Relaxed structures from a DFT study of an N vacancy near the interface of SiO2 on the polar faces of Al0.25Ga0.75N

They can include metastable forms and reference structures, such as a clean host or a free molecule. Learned potentials proposed many of the starting structures, and made any amorphous part.

A reaction's end (Al20Ga59H7N74O73Si33, charge +2), relaxed in r2SCAN:
266
Lattice="11.4786 0 0 -0.4415 11.4701 0 0.8757 -0.6175 24.9292" pbc="T T T"
N 8.5 7.172 0.498
N 2.307 8.834 0.46
N 4.633 11.063 0.598
N 9.412 4.156 0.694
N 3.302 5.717 0.73
N 0.167 6.445 0.714
N 5.426 7.935 0.696
N 6.247 4.896 0.755
N 1.891 0.417 0.881
N 10.384 1.132 0.934
N 7.234 1.903 0.88
N 1.043 3.397 0.853
N 10.762 9.562 0.851
N 7.794 10.326 0.857
N 4.142 2.697 0.967
Ga 8.038 5.405 1.249
Ga 10.299 7.711 1.227
Ga 4.102 9.302 1.21
Ga 6.802 0.083 1.347
Ga 3.755 0.849 1.304
Ga 11.162 4.7 1.337
Ga 1.927 7.03 1.264
Ga 7.229 8.514 1.298
Al 1.06 10.066 1.273
Ga 9.026 2.392 1.4
Ga 2.793 3.978 1.425
Al 5.027 6.175 1.375
Al 9.498 10.857 1.433
Al 0.602 1.661 1.452
Ga 5.921 3.174 1.497
N 10.289 7.729 3.22
N 4.122 9.237 3.243
N 1.114 9.991 3.203
N 6.79 0.096 3.323
N 3.742 0.863 3.306
N 0.64 1.656 3.325
N 11.186 4.698 3.293
N 8.05 5.458 3.251
N 5.02 6.227 3.285
N 1.986 7.021 3.264
N 7.176 8.491 3.26
N 9.464 10.804 3.316
N 8.992 2.414 3.355
N 5.925 3.217 3.419
N 2.821 4.008 3.368
Ga 1.955 0.335 3.855
Ga 10.341 1.134 3.921
Ga 4.136 2.673 3.927
Ga 1.046 3.446 3.942
Ga 9.408 4.222 3.915
Al 6.335 4.989 3.913
Al 3.276 5.76 3.904
Ga 0.179 6.49 3.864
Ga 8.531 7.23 3.884
Al 5.445 7.993 3.852
Al 2.39 8.767 3.87
Ga 10.8 9.507 3.854
Ga 7.686 10.275 3.896
Ga 4.589 11.028 3.906
Ga 7.229 1.891 3.951
N 1.944 0.351 5.819
N 6.344 4.99 5.823
N 3.252 5.774 5.822
N 5.442 8.034 5.779
N 2.415 8.75 5.813
N 10.802 9.525 5.817
N 10.34 1.128 5.872
N 7.218 1.866 5.904
N 4.135 2.68 5.886
N 1.016 3.457 5.886
N 9.464 4.234 5.876
N 0.205 6.465 5.856
N 8.542 7.263 5.853
N 7.657 10.316 5.873
N 4.622 11.025 5.954
Al 6.835 0.114 6.428
Ga 3.683 0.892 6.41
Ga 9.011 2.423 6.44
Al 11.205 4.713 6.443
Al 1.94 6.995 6.417
Ga 10.324 7.755 6.446
Al 4.149 9.231 6.401
Ga 9.465 10.793 6.434
Ga 0.634 1.641 6.467
Ga 5.92 3.209 6.472
Ga 2.796 3.982 6.452
Ga 8.102 5.481 6.504
Ga 5.031 6.259 6.495
Ga 7.2 8.518 6.487
Ga 1.076 10.045 6.45
N 11.214 4.684 8.338
N 1.953 6.983 8.336
N 6.824 0.136 8.377
N 3.689 0.911 8.429
N 0.688 1.59 8.429
N 9.005 2.407 8.375
N 5.89 3.248 8.448
N 2.838 3.933 8.404
N 10.299 7.79 8.406
N 4.191 9.232 8.362
N 1.102 10.117 8.44
N 9.473 10.786 8.387
N 8.057 5.466 8.47
N 5.081 6.277 8.514
N 7.15 8.508 8.477
Ga 4.591 11.068 8.562
Al 4.147 2.698 8.941
Ga 0.135 6.481 8.933
Ga 2.391 8.773 8.929
Ga 10.341 1.125 8.953
Ga 7.239 1.954 8.993
Ga 1.055 3.409 9.036
Ga 9.446 4.196 8.999
Ga 3.296 5.703 9.025
Ga 7.709 10.288 8.993
Al 1.984 0.385 9.067
Al 6.344 4.98 9.123
Ga 8.541 7.259 9.096
Ga 10.808 9.548 9.062
Al 5.446 8.033 9.162
N 4.124 2.714 10.783
N 10.324 1.148 10.862
N 9.466 4.147 10.915
N 0.165 6.51 10.862
N 2.38 8.696 10.877
N 7.762 10.305 10.929
N 7.289 1.983 10.976
N 1.014 3.321 10.997
N 3.223 5.734 11.026
N 8.551 7.271 11.042
N 2.041 0.405 11.055
N 6.334 4.956 11.096
N 10.873 9.583 11.077
Al 1.881 6.952 11.188
N 5.347 8.142 11.182
H 4.281 11.023 11.336
Al 9.095 2.441 11.544
Ga 11.225 4.704 11.523
Ga 9.534 10.85 11.538
Ga 7.192 0.26 11.637
Al 0.559 1.558 11.583
Ga 5.829 3.123 11.583
Ga 1.196 10.059 11.606
Ga 3.768 1.093 11.678
Ga 2.758 3.916 11.658
Ga 8.184 5.438 11.656
Ga 7.245 8.546 11.711
Ga 4.987 6.21 11.821
Ga 10.349 7.745 11.757
Al 3.888 9.201 11.829
O 5.035 1.883 13.029
O 11.64 0.881 13.158
O 9.236 2.065 13.227
H 2.865 3.738 13.166
O 2.665 9.743 13.153
O 6.793 -0.271 13.258
O 11.402 5.165 13.26
H 10.542 7.876 13.27
O 8.704 5.24 13.36
O 7.536 8.831 13.489
O 4.995 6.01 13.632
O 8.997 11.015 13.755
Si 10.237 1.043 13.976
Si 7.456 10.316 14.081
Si 10.088 5.231 14.188
O 3.247 7.655 14.547
Si 5.168 2.226 14.664
O 6.353 3.361 14.726
Si 2.979 9.23 14.739
O 4.381 9.975 14.944
Si 4.12 6.325 14.959
O 3.692 2.672 15.129
O 10.142 3.953 15.163
O 2.985 5.187 15.216
O 10.087 6.531 15.178
O 10.593 1.432 15.491
O 5.587 0.965 15.556
O 6.878 10.442 15.582
O 1.13 3.202 15.658
Si 2.659 3.718 15.825
O 7.732 5.567 15.847
O 1.867 9.495 15.856
Si 5.331 10.872 15.904
Si 11.043 2.933 16.003
Si 7.094 4.057 16.029
O 5.001 6.59 16.323
Si 8.921 6.646 16.28
O 8.614 8.246 16.504
O 8.103 2.993 16.708
O 10.9 9.629 16.65
O 5.871 4.264 17.074
Si 0.933 9.365 17.206
O 2.943 3.757 17.387
Si 9.449 9.366 17.355
O 4.824 10.54 17.379
O 10.587 3.064 17.555
Si 5.551 5.749 17.647
O 8.586 10.718 17.616
O 9.432 6.148 17.731
O 1.047 7.906 17.934
Si 9.03 2.95 18.058
O 1.409 10.518 18.258
O 6.887 6.255 18.46
O 4.355 5.608 18.709
O 8.86 1.566 18.844
Si 3.097 4.582 18.753
Si 8.45 0.017 18.949
Si 8.394 5.756 18.918
O 9.85 8.885 18.851
Si 4.9 10.995 18.939
O 8.527 4.141 19.047
O 1.794 5.512 18.974
O 6.874 -0.082 19.144
O 4.458 0.872 19.138
Si 1.359 7.036 19.297
Si 1.659 -0.396 19.79
O 3.363 3.41 19.814
O 4.435 9.705 19.814
O 2.074 1.153 20
O 2.591 7.777 20.033
Si 3.556 1.836 20.105
Si 9.922 9.818 20.192
O 11.161 10.843 20.198
O 8.874 6.468 20.279
O 11.55 6.867 20.282
O 8.627 10.765 20.26
Si 3.25 9.078 20.733
O 2.12 10.232 20.83
Si 10.154 7.101 21.055
O 9.999 8.692 21.328
O 4.324 1.891 21.522
O 5.801 -0.248 22.074
O 3.643 8.65 22.255
Si 5.255 1.161 22.598
O 10.088 6.438 22.563
O 5.355 4.179 23.24
O 6.151 8.639 23.166
O 11.491 4.27 23.291
O 1.548 7.315 23.26
O 6.453 1.933 23.382
O 10.2 1.908 23.397
O 8.789 4.106 23.397
O 2.758 4.697 23.355
O 7.396 6.247 23.407
O 1.565 0.88 23.509
Ga 6.032 10.379 23.511
O 8.217 -0.562 23.582
O 4.682 6.607 23.551
O 8.735 8.321 23.594
Si 2.701 8.374 23.56
O 10.354 10.339 23.629
Ga 7.027 3.716 23.722
Ga 1.195 5.57 23.678
Si 8.955 6.732 23.683
O 2.01 9.858 23.7
O 4.153 0.637 23.753
Si 10.218 3.456 23.8
Si 6.152 7.236 23.841
Ga 11.295 0.587 23.872
Si 4.21 5.072 23.85
Si 2.732 -0.057 24.043
Si 8.877 9.853 24.006
H 8.072 1.256 24.782
H 1.948 2.772 24.756
H 11.581 9.038 24.758
H 5.113 2.122 24.881

A reaction's end (Al20Ga59H7N74O73Si33, charge +2), relaxed in r2SCAN:
266
Lattice="11.4786 0 0 -0.4415 11.4701 0 0.8757 -0.6175 24.9292" pbc="T T T"
N 2.278 8.823 0.435
N 8.469 7.164 0.493
N 4.596 11.049 0.568
N 9.379 4.147 0.67
N 6.22 4.887 0.733
N 3.273 5.709 0.7
N 0.135 6.435 0.679
N 5.4 7.921 0.666
N 1.01 3.388 0.826
N 10.727 9.546 0.824
N 7.756 10.31 0.833
N 1.851 0.407 0.857
N 10.349 1.126 0.913
N 7.199 1.895 0.852
N 4.107 2.691 0.946
Ga 8.007 5.393 1.231
Ga 1.895 7.017 1.23
Ga 10.268 7.697 1.203
Ga 4.071 9.285 1.18
Al 1.024 10.055 1.24
Ga 6.766 0.074 1.311
Ga 3.718 0.84 1.268
Ga 11.13 4.69 1.305
Al 4.995 6.165 1.349
Ga 7.193 8.502 1.28
Al 0.567 1.652 1.428
Ga 8.988 2.382 1.372
Ga 2.759 3.971 1.396
Al 9.462 10.845 1.396
Ga 5.887 3.163 1.473
N 8.008 5.438 3.229
N 1.946 6.999 3.234
N 10.249 7.708 3.194
N 7.133 8.474 3.239
N 4.081 9.216 3.207
N 1.072 9.973 3.172
N 6.748 0.083 3.281
N 3.698 0.849 3.268
N 0.6 1.643 3.3
N 8.946 2.401 3.328
N 2.781 3.993 3.341
N 11.145 4.682 3.264
N 4.98 6.21 3.262
N 9.421 10.787 3.281
N 5.882 3.2 3.396
Ga 1.915 0.317 3.822
Ga 0.14 6.471 3.836
Al 5.399 7.977 3.827
Al 2.349 8.746 3.833
Ga 10.754 9.489 3.814
Ga 10.296 1.119 3.878
Ga 7.184 1.871 3.925
Ga 4.093 2.654 3.899
Ga 1.007 3.434 3.91
Ga 9.367 4.205 3.888
Al 6.293 4.969 3.89
Al 3.236 5.741 3.877
Ga 8.489 7.21 3.853
Ga 7.638 10.264 3.859
Ga 4.547 11.013 3.863
N 1.896 0.325 5.791
N 10.286 1.109 5.826
N 6.295 4.965 5.803
N 3.208 5.747 5.801
N 0.162 6.439 5.832
N 8.491 7.23 5.821
N 5.388 8.015 5.759
N 2.367 8.721 5.776
N 10.739 9.497 5.778
N 7.597 10.3 5.833
N 7.163 1.839 5.881
N 4.085 2.652 5.862
N 0.973 3.442 5.856
N 9.416 4.213 5.851
N 4.569 11.004 5.874
Al 6.755 0.084 6.403
Ga 3.652 0.849 6.376
Ga 0.579 1.624 6.408
Ga 8.958 2.4 6.405
Ga 2.753 3.952 6.431
Al 11.157 4.688 6.419
Al 1.897 6.968 6.389
Ga 10.271 7.722 6.404
Ga 7.158 8.501 6.437
Al 4.096 9.236 6.364
Ga 1.019 10.008 6.392
Ga 9.404 10.777 6.378
Ga 5.868 3.182 6.452
Ga 8.051 5.452 6.483
Ga 4.983 6.235 6.462
N 6.747 0.103 8.342
N 8.952 2.388 8.338
N 11.163 4.652 8.318
N 1.91 6.945 8.317
N 4.122 9.227 8.309
N 9.403 10.769 8.327
N 3.617 0.883 8.385
N 0.613 1.58 8.363
N 5.834 3.219 8.433
N 2.794 3.907 8.396
N 10.233 7.738 8.364
N 7.111 8.483 8.425
N 1.02 10.056 8.38
N 7.996 5.426 8.459
N 5.035 6.249 8.508
Ga 4.523 11.052 8.727
Al 1.881 0.343 8.941
Ga 10.279 1.101 8.909
Al 4.096 2.663 8.926
Ga 0.085 6.448 8.904
Ga 2.336 8.739 8.887
Ga 7.651 10.273 8.95
Ga 7.194 1.915 8.96
Ga 1.006 3.378 9.005
Ga 9.395 4.165 8.988
Ga 3.253 5.675 9.011
Al 5.395 8.023 9.037
Ga 10.706 9.506 8.98
Al 6.289 4.941 9.121
Ga 8.477 7.217 9.062
H 5.594 9.487 10.724
N 10.286 1.118 10.816
N 4.084 2.572 10.781
N 11.596 6.466 10.829
N 1.927 0.325 10.877
N 7.288 1.928 10.92
N 9.425 4.114 10.912
N 2.29 8.661 10.863
N 7.691 10.297 10.888
N 0.977 3.272 10.979
N 3.176 5.679 11.036
N 8.491 7.206 11.016
N 5.351 8.525 11.011
N 10.718 9.526 10.987
N 6.287 4.874 11.127
Ga 3.848 0.701 11.187
Al 1.823 6.904 11.202
Ga 1.02 10.022 11.361
Al 0.532 1.495 11.509
Al 9.061 2.39 11.518
Ga 11.189 4.662 11.523
Ga 9.441 10.85 11.513
Ga 7.005 0.218 11.586
Ga 5.812 2.985 11.595
Ga 2.726 3.73 11.65
Ga 8.16 5.386 11.699
Ga 10.296 7.696 11.719
Ga 7.303 8.535 11.713
Al 3.757 9.238 11.839
Ga 4.833 5.749 11.997
O 11.66 0.842 13.093
O 5.352 2.079 13.121
O 9.293 2.107 13.209
H 2.985 3.806 13.154
O 11.441 5.187 13.236
H 10.498 7.86 13.226
O 6.322 11.128 13.232
O 2.783 9.525 13.261
O 8.762 5.293 13.389
O 7.589 8.815 13.478
O 5.003 6.252 13.685
O 8.998 11.039 13.673
Si 10.28 1.056 13.933
Si 7.472 10.314 14.046
Si 10.154 5.261 14.213
Si 5.368 2.353 14.719
O 6.462 3.556 14.895
Si 3.065 9.297 14.892
Si 4.219 6.369 15.132
O 3.382 7.739 15.053
O 4.365 10.207 15.07
O 3.848 2.699 15.173
O 10.267 3.982 15.185
O 3.103 5.192 15.214
O 10.178 6.558 15.211
O 10.685 1.446 15.437
O 5.841 1.103 15.617
O 6.954 10.452 15.56
O 1.264 3.193 15.663
Si 2.791 3.722 15.848
O 1.846 9.633 15.884
Si 11.168 2.927 15.988
O 7.887 5.577 15.997
Si 5.454 11.002 15.956
Si 7.255 4.076 16.211
O 5.203 6.454 16.428
Si 9.057 6.683 16.365
O 8.685 8.268 16.567
O 10.89 9.744 16.722
O 8.285 2.969 16.778
Si 0.938 9.47 17.236
O 3.08 3.828 17.407
O 6.108 4.207 17.354
Si 9.457 9.419 17.434
O 5.048 10.669 17.461
O 10.763 3.023 17.559
O 8.527 10.722 17.726
Si 5.719 5.707 17.816
O 9.603 6.223 17.817
O 1.056 8.003 17.957
Si 9.223 2.938 18.118
O 1.425 10.607 18.298
O 7.046 6.271 18.598
Si 3.178 4.65 18.782
O 4.477 5.628 18.829
O 9.054 1.575 18.944
O 1.889 5.612 18.922
O 9.892 8.928 18.919
Si 5.431 -0.352 19.016
Si 8.57 5.774 18.991
Si 8.501 0.069 19.076
O 8.751 4.161 19.084
O 4.469 0.949 19.163
O 6.928 0.119 19.336
Si 1.431 7.119 19.292
Si 1.686 -0.325 19.831
O 4.505 9.798 19.842
O 3.35 3.478 19.859
O 2.081 1.226 20.04
O 2.671 7.871 20.001
Si 3.561 1.904 20.133
O 11.671 6.897 20.335
Si 9.98 9.845 20.266
O 11.197 10.896 20.264
O 9.014 6.472 20.367
O 8.666 10.764 20.367
Si 3.31 9.16 20.738
O 2.177 10.31 20.853
Si 10.285 7.127 21.125
O 10.123 8.715 21.39
O 4.328 1.943 21.55
O 5.774 -0.235 22.073
O 3.659 8.693 22.264
Si 5.238 1.172 22.61
O 10.179 6.461 22.637
O 6.158 8.625 23.131
O 5.344 4.18 23.214
O 1.56 7.298 23.215
O 11.493 4.223 23.274
O 2.74 4.691 23.324
O 6.438 1.933 23.402
O 10.153 1.895 23.378
O 8.778 4.115 23.367
O 7.4 6.239 23.382
O 1.531 0.872 23.481
O 4.672 6.602 23.518
Si 2.689 8.373 23.538
Ga 5.999 10.36 23.49
O 8.183 -0.572 23.565
Ga 1.17 5.559 23.642
O 8.722 8.311 23.564
O 10.32 10.337 23.627
O 4.119 0.631 23.743
Ga 7.014 3.722 23.704
Si 8.958 6.726 23.678
O 1.968 9.845 23.686
Ga 11.262 0.585 23.849
Si 10.196 3.444 23.775
Si 4.192 5.068 23.818
Si 6.146 7.223 23.808
Si 2.695 -0.067 24.019
Si 8.843 9.842 23.985
H 1.914 2.762 24.729
H 11.547 9.019 24.731
H 8.031 1.255 24.755
H 5.088 2.126 24.862

A reaction's end (Al20Ga59H7N74O73Si33, charge +2), relaxed in HSE06:
266
Lattice="11.4786 0 0 -0.4415 11.4701 0 0.8757 -0.6175 24.9292" pbc="T T T"
N 8.505 7.18 0.502
N 2.317 8.837 0.471
N 4.638 11.069 0.615
N 9.417 4.162 0.704
N 3.307 5.72 0.737
N 0.174 6.448 0.727
N 5.432 7.939 0.71
N 6.251 4.899 0.762
N 1.9 0.421 0.896
N 10.386 1.139 0.947
N 7.238 1.908 0.894
N 1.049 3.4 0.865
N 10.769 9.566 0.86
N 7.797 10.327 0.875
N 4.148 2.699 0.978
Ga 8.041 5.412 1.25
Ga 10.307 7.716 1.233
Ga 4.107 9.306 1.22
Ga 3.762 0.853 1.321
Ga 11.168 4.703 1.344
Ga 1.935 7.035 1.27
Ga 7.234 8.514 1.305
Al 1.067 10.069 1.277
Ga 6.807 0.088 1.359
Ga 9.03 2.399 1.408
Ga 2.801 3.981 1.43
Al 5.031 6.178 1.381
Al 9.505 10.861 1.439
Al 0.606 1.663 1.46
Ga 5.925 3.18 1.506
N 10.293 7.731 3.224
N 1.12 9.993 3.208
N 6.793 0.099 3.333
N 3.748 0.866 3.318
N 0.644 1.659 3.331
N 11.19 4.702 3.299
N 8.054 5.462 3.252
N 5.023 6.23 3.289
N 1.99 7.024 3.268
N 7.18 8.493 3.264
N 4.126 9.242 3.25
N 9.469 10.806 3.321
N 8.996 2.419 3.362
N 5.929 3.221 3.426
N 2.825 4.013 3.373
Ga 1.959 0.336 3.855
Ga 10.345 1.137 3.92
Ga 4.14 2.68 3.932
Ga 1.049 3.45 3.942
Ga 9.411 4.226 3.917
Al 6.34 4.993 3.914
Al 3.279 5.765 3.907
Ga 0.184 6.494 3.866
Ga 8.534 7.233 3.886
Al 5.448 7.996 3.853
Al 2.396 8.768 3.873
Ga 10.804 9.509 3.853
Ga 7.689 10.277 3.897
Ga 4.594 11.031 3.914
Ga 7.234 1.895 3.955
N 1.946 0.354 5.818
N 6.347 4.993 5.822
N 3.255 5.777 5.824
N 5.446 8.035 5.777
N 2.417 8.752 5.815
N 10.805 9.527 5.816
N 10.343 1.13 5.871
N 7.221 1.87 5.905
N 4.137 2.683 5.888
N 1.02 3.459 5.885
N 9.465 4.237 5.875
N 0.208 6.469 5.857
N 8.544 7.266 5.852
N 7.661 10.317 5.872
N 4.624 11.028 5.96
Al 6.841 0.117 6.423
Ga 3.682 0.896 6.407
Ga 9.015 2.425 6.436
Ga 2.797 3.985 6.449
Al 11.208 4.715 6.439
Al 1.942 6.996 6.416
Ga 10.326 7.758 6.443
Al 4.153 9.23 6.395
Ga 1.078 10.049 6.446
Ga 9.468 10.795 6.429
Ga 0.636 1.643 6.462
Ga 5.921 3.212 6.468
Ga 8.104 5.484 6.5
Ga 5.034 6.262 6.489
Ga 7.201 8.521 6.483
N 11.215 4.684 8.331
N 1.955 6.984 8.337
N 6.825 0.138 8.371
N 3.691 0.91 8.422
N 0.689 1.592 8.423
N 9.007 2.409 8.369
N 5.891 3.25 8.443
N 2.838 3.934 8.398
N 10.299 7.792 8.4
N 4.195 9.234 8.353
N 1.103 10.119 8.433
N 9.474 10.786 8.38
N 8.057 5.468 8.464
N 5.084 6.279 8.504
N 7.152 8.51 8.471
Ga 4.593 11.069 8.536
Ga 10.342 1.125 8.942
Al 4.148 2.698 8.931
Ga 0.134 6.48 8.919
Ga 2.396 8.779 8.914
Ga 7.24 1.955 8.982
Ga 1.055 3.409 9.027
Ga 9.446 4.197 8.988
Ga 3.302 5.702 9.014
Ga 7.709 10.29 8.982
Al 1.986 0.387 9.059
Al 6.345 4.983 9.117
Ga 8.54 7.259 9.088
Ga 10.809 9.549 9.054
Al 5.448 8.034 9.152
N 10.321 1.147 10.848
N 4.123 2.714 10.771
N 0.166 6.509 10.848
N 9.465 4.152 10.902
N 2.38 8.7 10.86
N 7.766 10.308 10.915
N 2.043 0.406 11.049
N 7.289 1.983 10.963
N 1.01 3.323 10.986
N 3.223 5.737 11.01
N 8.549 7.27 11.031
N 6.329 4.957 11.09
Al 1.882 6.955 11.147
N 10.874 9.586 11.065
N 5.346 8.141 11.168
H 4.27 11.021 11.326
Al 9.096 2.444 11.522
Ga 11.222 4.706 11.514
Ga 9.536 10.851 11.53
Ga 7.2 0.261 11.622
Al 0.555 1.559 11.563
Ga 5.828 3.123 11.563
Ga 2.756 3.92 11.637
Ga 8.182 5.437 11.647
Ga 1.196 10.059 11.584
Ga 3.764 1.099 11.669
Ga 10.35 7.745 11.74
Ga 7.244 8.55 11.693
Ga 4.983 6.214 11.811
Al 3.885 9.191 11.817
O 5.027 1.894 13.018
O 11.631 0.875 13.133
H 2.873 3.73 13.149
O 2.68 9.7 13.149
O 6.776 -0.281 13.23
O 9.238 2.073 13.203
O 11.379 5.169 13.248
H 10.54 7.875 13.259
O 8.693 5.226 13.351
O 7.533 8.839 13.468
O 4.968 6.048 13.623
O 8.981 11.027 13.716
Si 10.232 1.048 13.948
Si 7.444 10.321 14.055
Si 10.073 5.227 14.18
O 3.221 7.644 14.618
Si 5.154 2.22 14.657
O 6.332 3.356 14.742
Si 2.968 9.22 14.75
Si 4.11 6.317 14.968
O 4.363 9.969 14.966
O 3.676 2.652 15.123
O 10.148 3.956 15.161
O 2.989 5.163 15.2
O 10.059 6.526 15.169
O 5.574 0.955 15.537
O 10.59 1.431 15.461
O 6.872 10.448 15.555
O 1.126 3.19 15.662
Si 2.654 3.704 15.822
O 1.838 9.51 15.844
O 7.718 5.55 15.852
Si 5.328 10.869 15.898
Si 11.039 2.924 15.992
Si 7.084 4.042 16.04
O 5.001 6.55 16.33
Si 8.904 6.631 16.281
O 8.599 8.227 16.516
O 8.104 2.982 16.703
O 10.878 9.617 16.653
O 5.879 4.238 17.101
Si 0.916 9.365 17.198
O 2.941 3.757 17.38
Si 9.431 9.351 17.36
O 4.855 10.549 17.384
O 10.582 3.037 17.544
O 8.557 10.694 17.625
Si 5.551 5.724 17.659
O 9.42 6.128 17.726
O 1.046 7.911 17.934
Si 9.028 2.933 18.052
O 1.385 10.521 18.247
O 6.885 6.232 18.471
O 4.354 5.587 18.718
O 8.853 1.55 18.834
Si 3.088 4.573 18.751
Si 8.393 5.735 18.917
O 9.841 8.88 18.854
Si 4.902 10.993 18.945
Si 8.44 0.006 18.956
O 8.534 4.122 19.044
O 1.79 5.509 18.965
O 4.454 0.865 19.138
O 6.87 -0.085 19.181
Si 1.357 7.032 19.29
Si 1.65 -0.408 19.783
O 3.341 3.394 19.807
O 4.426 9.703 19.813
O 2.077 1.133 20.009
O 2.596 7.761 20.024
Si 3.553 1.825 20.104
Si 9.918 9.812 20.19
O 11.156 10.834 20.199
O 8.883 6.449 20.273
O 11.551 6.867 20.28
O 8.629 10.762 20.264
Si 3.244 9.064 20.725
O 2.104 10.204 20.811
Si 10.152 7.095 21.049
O 9.991 8.685 21.322
O 4.328 1.89 21.516
O 5.802 -0.236 22.103
O 3.635 8.642 22.248
Si 5.25 1.174 22.607
O 10.075 6.447 22.562
O 5.368 4.211 23.239
O 6.145 8.648 23.193
O 11.489 4.289 23.306
O 1.56 7.319 23.286
O 10.215 1.922 23.409
O 6.437 1.954 23.393
O 8.793 4.112 23.416
O 2.77 4.705 23.367
O 7.398 6.26 23.421
O 1.566 0.876 23.54
Ga 6.037 10.388 23.53
O 8.22 -0.556 23.613
O 4.682 6.624 23.572
O 8.732 8.331 23.606
Si 2.716 8.374 23.57
Ga 7.029 3.726 23.727
Ga 1.209 5.573 23.691
Si 8.956 6.743 23.689
O 2.039 9.864 23.717
O 10.352 10.345 23.659
O 4.149 0.659 23.763
Si 10.223 3.468 23.811
Ga 11.295 0.592 23.885
Si 4.22 5.085 23.859
Si 6.156 7.244 23.858
Si 8.878 9.856 24.029
Si 2.741 -0.052 24.062
H 8.076 1.259 24.799
H 1.953 2.765 24.77
H 11.588 9.047 24.77
H 5.123 2.113 24.893
